Relaxed surfaces of Mn4SiB2 (Cmmm)

Miller indices refer to the conventional cell with roughly a = 2.9 Å, b = 16.0 Å, c = 2.9 Å. A slab's termination, or an adsorbate's site, needn't be the most stable one. Unless it was free, the lattice is the bulk crystal's, which may come from another functional.

A (010) slab (8 B, 16 Mn and 4 Si atoms, net moment 0.3 μB), relaxed in r2SCAN:
28
Lattice="2.9797 0 0 0 5.9046 0 0 0 30.8002" pbc="T T F"
Si 0 3.001 7.406
Mn 1.49 1.367 8.418
Mn 1.49 4.634 8.432
Mn 0 2.906 10.071
Mn 0 5.87 10.165
B 1.49 1.44 10.781
B 1.49 4.389 10.774
B 0 1.447 11.772
B 0 4.378 11.751
Mn 1.49 2.912 12.412
Mn 1.49 5.861 12.458
Mn 0 1.504 14.034
Mn 0 4.412 14.03
Si 1.49 2.949 15.421
Si 1.49 5.901 15.379
Mn 0 1.46 16.77
Mn 0 4.457 16.766
Mn 1.49 2.909 18.343
Mn 1.49 5.864 18.388
B 0 1.425 19.05
B 0 4.399 19.028
B 1.49 1.437 20.026
B 1.49 4.392 20.019
Mn 0 2.918 20.635
Mn 0 5.858 20.729
Mn 1.49 1.681 22.368
Mn 1.49 4.32 22.382
Si 0 0.049 23.394

A (010) slab (8 B, 16 Mn and 4 Si atoms), relaxed in r2SCAN with the first 10 atoms held:
28
Lattice="2.9797 0 0 0 5.9046 0 0 0 29.4309" pbc="T T F"
B 0 1.459 11.766
B 0 4.411 11.766
Mn 1.49 2.934 12.426
Mn 1.49 5.886 12.426
Mn 0 1.503 14.031
Mn 0 4.456 14.031
Si 1.49 0.017 15.4
Si 1.49 2.969 15.4
Mn 0 1.503 16.769
Mn 0 4.456 16.769
Si 0 2.931 7.497
Si 0 5.883 7.497
Mn 1.49 1.494 8.531
Mn 1.49 4.446 8.531
Mn 0 0 10.106
Mn 0 2.952 10.106
B 1.49 1.468 10.785
B 1.49 4.42 10.785
Mn 1.49 2.932 18.358
Mn 1.49 5.884 18.358
B 0 1.464 19.043
B 0 4.416 19.043
B 1.49 1.462 20.014
B 1.49 4.414 20.014
Mn 0 2.933 20.693
Mn 0 5.886 20.693
Mn 1.49 1.603 22.381
Mn 1.49 4.555 22.381

A (111) slab (20 B, 40 Mn and 10 Si atoms), relaxed in r2SCAN with the first 22 atoms held:
70
Lattice="8.3892 0 0 -3.1363 8.3264 0 0 0 23.5174" pbc="T T F"
Mn 2.065 2.688 10.052
Mn 6.26 2.688 10.052
B -0.032 3.342 10.136
B 4.163 3.342 10.136
B -1.09 4.195 11.301
B 3.105 4.195 11.301
Mn 1.007 4.849 11.383
Mn 5.201 4.849 11.383
Mn -1.058 6.437 11.618
Mn 3.136 6.437 11.618
Si 1.031 7.797 11.783
Si 5.226 7.797 11.783
Mn 2.078 0.828 11.963
Mn 6.272 0.828 11.963
Mn -0.052 2.424 12.133
Mn 4.143 2.424 12.133
B 2.046 3.078 12.216
B 6.241 3.078 12.216
B 0.988 3.931 13.382
B 5.183 3.931 13.382
Mn -1.11 4.585 13.464
Mn 3.085 4.585 13.464
B -1.084 4.728 7.195
B 3.111 4.728 7.195
Mn 0.989 5.394 7.21
Mn 5.184 5.394 7.21
Si 1.054 8.316 7.424
Si 5.248 8.316 7.424
Mn -1.051 6.949 7.507
Mn 3.144 6.949 7.507
Mn 2.102 1.329 7.804
Mn 6.297 1.329 7.804
B 2.051 3.606 7.931
B 6.246 3.606 7.931
Mn -0.069 2.968 7.957
Mn 4.126 2.968 7.957
B 1.036 4.45 9.206
B 5.23 4.45 9.206
Mn -1.086 5.126 9.338
Mn 3.108 5.126 9.338
Mn 1.064 6.716 9.551
Mn 5.259 6.716 9.551
Mn 0.01 1.082 9.843
Mn 4.205 1.082 9.843
Si -1.043 8.047 9.751
Si 3.151 8.047 9.751
Mn 1.029 6.178 13.722
Mn 5.224 6.178 13.722
Si -1.07 7.529 13.857
Si 3.124 7.529 13.857
Mn -0.032 0.553 14.066
Mn 4.162 0.553 14.066
Mn 2.04 2.151 14.163
Mn 6.234 2.151 14.163
B -0.069 2.836 14.301
B 4.126 2.836 14.301
Mn 1.024 4.291 15.53
Mn 5.218 4.291 15.53
B -1.096 3.638 15.584
B 3.099 3.638 15.584
Mn -1.033 5.91 15.836
Mn 3.162 5.91 15.836
Si 1.073 7.262 16.072
Si 5.268 7.262 16.072
Mn 2.099 0.31 16.156
Mn 6.294 0.31 16.156
Mn -0.016 1.901 16.284
Mn 4.178 1.901 16.284
B 2.034 2.515 16.331
B 6.229 2.515 16.331

A (101) slab (40 B, 80 Mn and 20 Si atoms), relaxed in r2SCAN with the first 56 atoms held:
140
Lattice="8.3892 0 0 0 16.5202 0 0 0 23.7499" pbc="T T F"
B 3.105 4.626 10.286
B 7.299 4.626 10.286
Mn 1.007 5.286 10.286
Mn 5.201 5.286 10.286
Mn 3.136 6.891 10.318
Mn 7.331 6.891 10.318
Si 1.031 8.26 10.311
Si 5.226 8.26 10.311
Mn 3.136 9.629 10.318
Mn 7.331 9.629 10.318
Mn 1.007 11.234 10.286
Mn 5.201 11.234 10.286
B 3.105 11.894 10.286
B 7.299 11.894 10.286
Mn 4.143 2.974 11.334
Mn 8.338 2.974 11.334
B 2.046 3.634 11.335
B 6.241 3.634 11.335
B 2.046 12.886 11.335
B 6.241 12.886 11.335
Mn 4.143 13.546 11.334
Mn 8.338 13.546 11.334
Si 4.168 0 11.359
Si 8.362 0 11.359
Mn 2.078 1.369 11.367
Mn 6.272 1.369 11.367
Mn 2.078 15.151 11.367
Mn 6.272 15.151 11.367
B 0.988 4.626 12.384
B 5.183 4.626 12.384
Mn 3.085 5.286 12.383
Mn 7.279 5.286 12.383
Mn 1.019 6.891 12.415
Mn 5.214 6.891 12.415
Si 3.109 8.26 12.408
Si 7.304 8.26 12.408
Mn 1.019 9.629 12.415
Mn 5.214 9.629 12.415
Mn 3.085 11.234 12.383
Mn 7.279 11.234 12.383
B 0.988 11.894 12.384
B 5.183 11.894 12.384
Mn 2.026 2.974 13.432
Mn 6.221 2.974 13.432
B 4.124 3.634 13.432
B 8.319 3.634 13.432
B 4.124 12.886 13.432
B 8.319 12.886 13.432
Mn 2.026 13.546 13.432
Mn 6.221 13.546 13.432
Si 2.051 0 13.457
Si 6.246 0 13.457
Mn 4.156 1.369 13.464
Mn 8.35 1.369 13.464
Mn 4.156 15.151 13.464
Mn 8.35 15.151 13.464
Si 4.173 0 6.981
Si 8.367 0 6.981
Mn 4.122 2.969 7.121
Mn 8.317 2.969 7.121
Mn 4.122 13.551 7.121
Mn 8.317 13.551 7.121
Mn 2.08 1.369 7.201
Mn 6.275 1.369 7.201
B 2.053 3.623 7.194
B 6.247 3.623 7.194
B 2.053 12.897 7.194
B 6.247 12.897 7.194
Mn 2.08 15.151 7.201
Mn 6.275 15.151 7.201
Si 3.146 8.26 8.038
Si 7.34 8.26 8.038
B 0.993 4.642 8.065
B 5.188 4.642 8.065
B 0.993 11.878 8.065
B 5.188 11.878 8.065
Mn 3.069 5.277 8.182
Mn 7.263 5.277 8.182
Mn 1.045 6.898 8.22
Mn 5.24 6.898 8.22
Mn 1.045 9.622 8.22
Mn 5.24 9.622 8.22
Mn 3.069 11.243 8.182
Mn 7.263 11.243 8.182
B 4.172 3.644 9.224
B 8.366 3.644 9.224
B 4.172 12.876 9.224
B 8.366 12.876 9.224
Si 2.091 0 9.308
Si 6.286 0 9.308
Mn 0.007 1.351 9.271
Mn 4.201 1.351 9.271
Mn 2.05 2.954 9.268
Mn 6.245 2.954 9.268
Mn 2.05 13.566 9.268
Mn 6.245 13.566 9.268
Mn 0.007 15.169 9.271
Mn 4.201 15.169 9.271
Mn 0.983 5.304 14.433
Mn 5.177 5.304 14.433
Mn 0.983 11.216 14.433
Mn 5.177 11.216 14.433
B 3.069 4.605 14.481
B 7.263 4.605 14.481
Mn 3.112 6.898 14.533
Mn 7.306 6.898 14.533
Si 1.018 8.26 14.506
Si 5.212 8.26 14.506
Mn 3.112 9.622 14.533
Mn 7.306 9.622 14.533
B 3.069 11.915 14.481
B 7.263 11.915 14.481
Mn 4.162 3.011 15.519
Mn 8.357 3.011 15.519
Mn 4.162 13.51 15.519
Mn 8.357 13.51 15.519
Mn 2.116 1.373 15.616
Mn 6.31 1.373 15.616
Mn 2.116 15.147 15.616
Mn 6.31 15.147 15.616
Si 0.026 0 15.65
Si 4.221 0 15.65
B 2.042 3.653 15.655
B 6.236 3.653 15.655
B 2.042 12.867 15.655
B 6.236 12.867 15.655
B 0.974 4.673 16.536
B 5.169 4.673 16.536
B 0.974 11.847 16.536
B 5.169 11.847 16.536
Mn 3.12 5.29 16.563
Mn 7.314 5.29 16.563
Mn 1.034 6.886 16.649
Mn 5.229 6.886 16.649
Mn 1.034 9.634 16.649
Mn 5.229 9.634 16.649
Mn 3.12 11.23 16.563
Mn 7.314 11.23 16.563
Si 3.143 8.26 16.731
Si 7.338 8.26 16.731

A (061) slab (12 B, 24 Mn and 6 Si atoms, net moment 2.4 μB), relaxed in r2SCAN with the first 14 atoms held:
42
Lattice="2.9797 0 0 -1.4899 12.1109 0 0 0 25.0736" pbc="T T F"
B 0 8.54 11.167
Mn 0 6.333 11.368
Mn 1.49 0.166 11.555
Si 0 2.171 11.553
Mn 1.49 4.193 11.566
Mn 1.49 10.069 11.691
B 1.49 7.863 11.893
B 0 10.699 13.181
Mn 0 8.492 13.382
Mn 1.49 2.325 13.569
Si 0 4.33 13.567
Mn 1.49 6.352 13.579
Mn 0 0.117 13.704
B 1.49 10.022 13.906
B 0 4.232 7.218
Mn 0 2.01 7.263
Mn 0 11.956 7.268
Mn 0 8.025 7.452
B 1.49 3.561 7.613
Si 1.49 9.991 7.61
Mn 1.49 5.71 7.659
B 0 6.376 9.141
Mn 0 4.16 9.388
Si 0 -0.001 9.489
Mn 1.49 2.017 9.501
Mn 0 10.166 9.594
Mn 1.49 7.926 9.659
B 1.49 5.717 9.887
B 1.49 0.758 15.186
Mn 0 10.652 15.405
Mn 1.49 8.495 15.484
Mn 0 2.314 15.644
Mn 1.49 4.526 15.623
Si 0 6.566 15.63
B 0 0.102 15.933
Si 0 8.76 17.299
Mn 1.49 0.79 17.383
B 1.49 2.945 17.397
Mn 1.49 6.772 17.74
Mn 1.49 10.733 17.733
B 0 2.263 17.795
Mn 0 4.485 17.81
